Relaxed surfaces of NaS21Sc18 (P-62m)

Miller indices refer to the conventional cell with roughly a = 6.2 Å, c = 22.9 Å. A slab's termination, or an adsorbate's site, needn't be the most stable one. Unless it was free, the lattice is the bulk crystal's, which may come from another functional.

A (21-31) slab (5 Na, 105 S and 90 Sc atoms), relaxed in r2SCAN+rVV10 with the first 88 atoms held:
200
Lattice="16.7366 0 0 5.9774 22.5326 0 0 0 27.3211" pbc="T T F"
S 17.135 7.357 11.448
Sc 7.969 15.231 11.481
S 3.985 1.187 11.574
Sc 11.556 8.906 11.591
S 19.128 16.771 11.624
Sc 15.142 2.48 11.697
S 5.977 10.473 11.736
S 9.564 4.179 11.848
Sc 7.965 18.467 11.776
Sc 11.556 12.041 11.88
S 13.551 19.759 11.899
Sc 15.143 5.716 11.99
S 17.135 13.59 12.024
S 3.985 7.293 12.135
Sc 11.557 15.167 12.168
S 7.573 1.124 12.258
Sc 15.143 8.843 12.278
S 5.977 16.708 12.311
Sc 1.988 2.417 12.375
S 9.564 10.41 12.423
S 13.15 4.112 12.535
Sc 11.562 18.403 12.465
Sc 15.143 11.977 12.567
S 17.134 19.696 12.585
Sc 1.992 5.653 12.676
S 3.985 13.527 12.71
S 7.571 7.23 12.823
S 11.156 1.061 12.945
Sc 15.143 15.104 12.857
Sc 18.729 8.779 12.966
S 9.564 16.641 12.998
Sc 5.584 2.354 13.064
S 13.15 10.347 13.11
S 16.737 4.049 13.222
Sc 15.142 18.339 13.16
Sc 18.729 11.914 13.255
S 20.721 19.632 13.276
Sc 5.58 5.589 13.364
S 7.571 13.464 13.398
S 11.158 7.166 13.51
Sc 18.728 15.04 13.543
Na 9.564 21.581 13.454
S 14.744 0.997 13.636
Sc 5.579 8.716 13.653
S 13.15 16.581 13.685
Sc 9.164 2.29 13.759
S 16.737 10.283 13.797
Sc 18.725 18.277 13.838
S 3.586 3.988 13.91
Sc 5.579 11.85 13.942
S 7.573 19.569 13.961
Sc 9.165 5.526 14.052
S 11.158 13.4 14.085
S 14.744 7.103 14.197
Sc 5.58 14.977 14.23
S 1.596 0.934 14.32
Sc 9.165 8.653 14.34
Sc 12.747 2.227 14.436
S 16.737 16.518 14.373
S 3.586 10.22 14.485
Sc 5.584 18.213 14.527
S 7.173 3.922 14.597
Sc 9.165 11.787 14.629
S 11.156 19.506 14.647
Sc 12.751 5.463 14.738
S 14.744 13.337 14.772
S 18.33 7.039 14.885
Sc 9.165 14.913 14.919
S 5.179 0.871 15.007
Sc 12.752 8.589 15.027
Sc 16.344 2.164 15.126
S 20.323 16.451 15.06
S 7.173 10.156 15.172
Sc 9.164 18.149 15.222
S 10.759 3.858 15.284
Sc 12.752 11.724 15.317
S 14.744 19.442 15.338
Sc 16.339 5.399 15.426
S 18.33 13.273 15.46
Na 20.323 21.391 15.516
S 5.181 6.976 15.572
Sc 12.751 14.85 15.605
S 8.766 0.807 15.697
Sc 16.338 8.526 15.715
S 7.173 16.391 15.747
Sc 3.187 2.099 15.82
S 10.759 10.093 15.859
Sc 12.747 18.086 15.9
S 15.786 1.835 7.264
S 2.819 2.275 7.711
S 15.891 7.657 8.092
S 6.47 2.44 8.4
Sc 14.007 2.782 8.499
S 15.898 13.892 8.661
Sc 0.766 2.576 8.837
Sc 14.078 6.029 8.835
S 2.789 7.606 8.767
S 15.837 19.645 8.882
S 12.129 4.459 9.026
Sc 14.094 9.144 9.13
Sc 17.543 6.06 9.32
S 19.529 13.846 9.346
Na 21.582 21.72 9.295
S 9.946 1.468 9.388
Sc 14.095 12.246 9.418
Sc 4.362 2.562 9.51
S 6.365 7.547 9.464
S 19.603 19.581 9.46
Sc 17.542 9.029 9.56
S 12.118 10.662 9.667
Sc 14.075 15.339 9.689
S 15.635 4.332 9.795
Sc 17.544 12.286 9.861
Sc 14.012 18.528 9.912
Sc 4.372 5.995 10.009
S 6.363 13.803 10.041
S 6.434 19.352 10.1
S 13.547 1.21 10.24
S 9.926 7.482 10.156
Sc 17.538 15.245 10.171
S 12.123 16.815 10.176
Sc 7.965 2.514 10.252
Sc 4.382 8.968 10.252
S 2.416 4.328 10.436
Sc 17.552 18.728 10.353
S 15.647 10.589 10.454
Sc 4.386 12.231 10.557
Sc 7.949 5.936 10.703
S 9.932 13.723 10.742
S 0.408 1.21 10.868
Sc 11.476 2.501 10.886
S 13.55 7.412 10.857
Sc 4.362 15.196 10.877
Sc 7.963 8.899 10.952
S 19.152 10.543 11.031
S 15.633 16.829 10.96
Sc 21.119 18.611 11.064
Na 15.608 21.772 11.092
S 5.975 4.285 11.152
Sc 11.549 5.777 11.221
S 9.971 19.652 11.183
Sc 7.962 12.206 11.261
S 13.555 13.632 11.444
S 14.326 3.801 15.904
Sc 3.2 5.235 16.035
Sc 16.358 11.654 16.113
S 18.375 19.354 16.106
S 5.179 13.194 16.169
S 8.743 6.903 16.276
Sc 3.199 8.536 16.337
S 12.217 0.682 16.424
Sc 6.8 2.209 16.394
Sc 16.348 14.777 16.366
S 10.758 16.316 16.405
S 14.339 10.04 16.465
S 1.252 3.743 16.562
Sc 3.197 11.517 16.615
Sc 6.776 5.199 16.751
S 8.75 13.137 16.846
Sc 16.388 18.038 16.777
S 5.153 19.251 16.826
S 12.246 6.854 16.86
Sc 19.936 14.772 16.917
Sc 6.778 8.471 17.038
Sc 10.34 2.183 17.109
S 14.332 16.286 17.075
S 15.872 0.868 17.202
S 17.98 9.955 17.169
Sc 19.944 17.762 17.206
S 4.783 3.64 17.286
Sc 6.783 11.454 17.319
S 12.246 13.09 17.437
Sc 10.358 5.146 17.45
S 8.719 19.184 17.499
Na 14.492 21.003 17.47
Sc 13.831 1.982 17.633
S 15.772 6.787 17.631
Sc 6.791 14.707 17.623
Sc 10.349 8.412 17.739
S 4.792 9.9 17.85
S 17.983 16.16 17.772
Sc 13.809 5.198 17.91
Sc 6.786 17.712 17.884
S 8.356 3.603 18
Sc 10.348 11.392 18.018
S 12.214 19.257 18.139
Sc 13.806 8.291 18.182
S 15.759 13.017 18.254
Sc 10.361 14.654 18.315
Sc 13.79 11.43 18.481
S 4.791 16.068 18.465
Sc 10.322 17.637 18.546
S 8.361 9.836 18.551
S 12.027 3.546 18.687
Sc 13.792 14.537 18.775
S 15.837 18.992 18.984
Sc 13.798 17.731 19.106
S 11.996 9.773 19.232
S 8.361 16.025 19.161
S 12.007 16.013 19.84

A (20-21) slab (4 Na, 84 S and 72 Sc atoms), relaxed in r2SCAN+rVV10 with the first 68 atoms held:
160
Lattice="6.3259 0 0 3.1629 45.2078 0 0 0 27.1126" pbc="T T F"
Sc 5.277 18.377 11.348
S 6.326 32.965 11.29
S 6.326 4.036 11.437
S 7.382 19.665 11.506
Sc 8.434 34.528 11.48
Sc 2.108 5.572 11.625
Na 3.163 21.608 11.743
S 4.217 36.072 11.669
S 4.217 7.144 11.817
Sc 8.434 37.644 11.86
Sc 2.109 8.689 12.005
S 7.382 23.551 11.98
S 6.326 39.18 12.048
Sc 5.277 24.839 12.137
S 6.326 10.251 12.196
Sc 8.432 40.871 12.25
S 3.163 26.532 12.344
Sc 2.109 11.813 12.387
S 4.216 42.158 12.414
Sc 5.272 28.065 12.531
S 4.217 13.358 12.576
S 7.38 29.637 12.723
Sc 2.108 14.93 12.768
S 1.053 0.836 12.888
Sc 5.272 31.182 12.912
Sc 5.269 2.126 13.039
S 6.326 16.466 12.955
S 3.163 32.744 13.102
S 3.163 3.815 13.25
Sc 2.106 18.155 13.166
S 4.216 19.444 13.317
Sc 5.272 34.306 13.293
Sc 5.271 5.351 13.437
S 7.38 35.851 13.482
S 1.055 6.922 13.629
Sc 5.272 37.423 13.673
Sc 5.272 8.467 13.818
S 4.216 23.33 13.791
S 3.163 38.956 13.861
S 3.163 10.03 14.009
Sc 2.106 24.618 13.955
Sc 5.277 40.649 14.067
Sc 5.272 11.592 14.199
S 6.326 26.308 14.156
S 7.382 41.937 14.225
Sc 2.108 27.844 14.344
S 1.055 13.137 14.388
S 4.217 29.416 14.536
Na 3.163 43.88 14.462
Sc 5.271 14.709 14.579
S 4.219 0.615 14.699
Sc 8.434 30.961 14.724
S 3.163 16.244 14.767
Sc 2.114 1.904 14.856
S 6.326 32.523 14.915
Sc 5.269 17.935 14.969
S 6.326 3.597 15.063
S 7.379 19.223 15.133
Sc 8.434 34.085 15.106
Sc 2.109 5.129 15.25
S 4.217 35.63 15.295
S 4.217 6.701 15.442
Sc 8.434 37.202 15.487
Sc 2.109 8.246 15.631
S 7.379 23.108 15.607
S 6.326 38.738 15.674
S 6.326 9.808 15.821
Sc 5.269 24.397 15.758
S 4.115 1.63 7.263
S 6.499 4.478 7.773
Sc 2.099 2.774 7.862
S 7.281 24.435 8.013
S 4.09 7.574 8.174
Sc 2.116 5.987 8.299
S 6.478 10.688 8.53
Sc 2.122 9.089 8.679
Sc 5.21 25.29 8.732
S 3.323 27.018 8.688
S 4.107 13.78 8.93
Sc 2.125 12.205 9.059
S 7.247 30.076 9.083
Na 6.714 44.579 9.096
Sc 5.263 2.576 9.211
Sc 5.274 28.497 9.207
S 1.023 1.155 9.267
S 6.515 16.849 9.281
Sc 2.133 15.282 9.428
S 3.28 33.198 9.447
S 4.175 19.65 9.544
Sc 5.246 31.574 9.543
S 3.193 4.22 9.677
Sc 5.283 5.79 9.711
Sc 2.128 18.486 9.736
Sc 5.28 34.714 9.89
S 7.287 36.274 9.866
S 1.019 7.348 10.091
Sc 5.272 8.919 10.069
Sc 2.025 25.035 10.096
S 4.156 23.702 10.164
S 3.317 39.342 10.209
S 7.324 42.056 10.233
Sc 5.298 37.805 10.263
S 3.207 10.454 10.475
Sc 5.28 12.035 10.458
S 6.344 26.723 10.582
Sc 2.117 28.292 10.631
Sc 5.247 40.97 10.63
S 1.028 13.553 10.856
Sc 5.301 15.148 10.855
S 4.255 1.118 11.038
S 4.175 29.853 11.003
Sc 8.416 31.424 10.978
Sc 2.11 2.334 11.247
S 3.204 16.668 11.202
S 3.217 26.107 15.895
Sc 8.423 40.452 15.903
Sc 2.081 11.357 16.141
S 4.162 12.931 16.107
S 4.234 41.662 16.088
Sc 5.312 27.621 16.259
S 7.361 29.219 16.257
Sc 5.272 1.762 16.495
Sc 2.094 14.492 16.487
S 6.326 16.058 16.534
S 1.004 0.604 16.642
S 3.212 32.317 16.631
Sc 5.285 30.736 16.653
Sc 5.29 4.969 16.849
S 3.324 3.42 16.902
S 4.112 19.076 16.915
Sc 2.011 17.744 16.98
Sc 5.281 33.847 17.034
S 7.351 35.416 17.014
Na 6.111 20.962 17.111
S 0.958 6.497 17.239
Sc 5.279 8.058 17.222
Sc 2.17 24.306 17.358
Sc 5.292 36.975 17.384
S 3.19 38.541 17.447
Sc 5.236 11.205 17.561
S 3.277 9.579 17.663
S 4.242 23.168 17.665
Sc 2.153 27.489 17.675
S 6.546 25.922 17.829
Sc 5.24 14.293 17.913
S 7.322 41.565 17.866
S 0.896 12.713 18.031
Sc 5.202 40.237 17.967
Sc 8.459 30.567 18.051
S 4.119 28.994 18.184
Sc 5.194 17.495 18.35
S 3.28 15.795 18.431
Sc 8.455 33.68 18.429
S 6.485 32.08 18.58
Sc 8.452 36.758 18.816
S 7.192 18.659 18.93
S 4.106 35.184 18.926
S 6.498 38.231 19.34
Sc 8.368 39.975 19.298
S 4.118 40.787 20.053

A (10-11) slab (2 Na, 42 S and 36 Sc atoms), relaxed in r2SCAN+rVV10 with the first 37 atoms held:
80
Lattice="6.3259 0 0 3.1629 23.0964 0 0 0 28.1653" pbc="T T F"
S 3.163 3.52 11.712
Sc 2.109 11.561 11.796
S 7.379 19.463 11.844
Sc 5.272 5.02 12.078
S 4.217 13.073 12.165
S 1.054 6.558 12.454
Sc 2.108 14.612 12.54
S 4.216 0.169 12.772
Sc 5.272 8.07 12.823
S 6.326 16.115 12.908
Sc 2.106 1.429 13.086
S 3.163 9.599 13.196
Sc 8.432 17.769 13.306
S 6.326 3.084 13.485
Sc 5.272 11.128 13.57
S 4.216 19.029 13.621
Sc 2.108 4.587 13.853
S 7.38 12.64 13.939
S 4.217 6.125 14.228
Sc 5.272 14.178 14.315
S 4.216 22.832 14.549
Sc 2.109 7.637 14.597
S 3.163 15.678 14.681
Sc 5.269 0.998 14.851
S 6.326 9.166 14.97
Sc 5.277 17.335 15.085
S 3.163 2.65 15.259
Sc 2.109 10.695 15.344
S 7.382 18.596 15.393
Sc 5.271 4.154 15.626
S 4.217 12.207 15.713
Na 3.163 20.498 15.857
S 1.055 5.692 16.002
Sc 2.108 13.745 16.089
S 7.382 22.399 16.322
Sc 5.272 7.204 16.371
S 6.326 15.248 16.456
S 0.962 1.969 7.131
Sc 5.226 2.718 7.983
S 3.339 4.439 8.136
Sc 5.291 5.844 8.831
S 7.262 7.428 8.898
S 4.162 0.944 9.196
Sc 2.046 2.336 9.262
Sc 5.284 8.868 9.57
S 3.31 10.476 9.638
S 6.351 3.916 9.986
Sc 2.124 5.471 10.218
Sc 5.315 11.901 10.279
S 7.285 13.491 10.406
Na 6.443 21.814 10.727
S 4.183 6.974 10.77
S 1.094 0.638 10.93
Sc 2.11 8.535 10.939
Sc 5.288 14.973 10.98
S 3.346 16.549 11.114
Sc 5.288 1.846 11.303
S 6.368 10.003 11.519
Sc 5.348 18.119 11.75
Sc 2.213 0.635 16.433
S 3.206 8.763 16.649
Sc 8.416 16.932 16.881
S 6.518 2.216 17.054
Sc 2.126 3.793 17.188
Sc 5.276 10.23 17.228
S 4.23 18.126 17.215
S 7.346 11.791 17.394
S 4.123 5.275 17.758
Sc 2.152 6.862 17.887
Sc 5.289 13.296 17.945
S 3.188 14.847 18.191
S 6.474 8.289 18.529
Sc 2.121 9.901 18.596
Sc 5.2 16.464 18.908
S 7.318 17.794 18.968
S 4.101 11.336 19.266
Sc 2.124 12.914 19.339
S 6.495 14.314 20.035
Sc 8.367 16.047 20.2
S 4.117 16.777 21.04
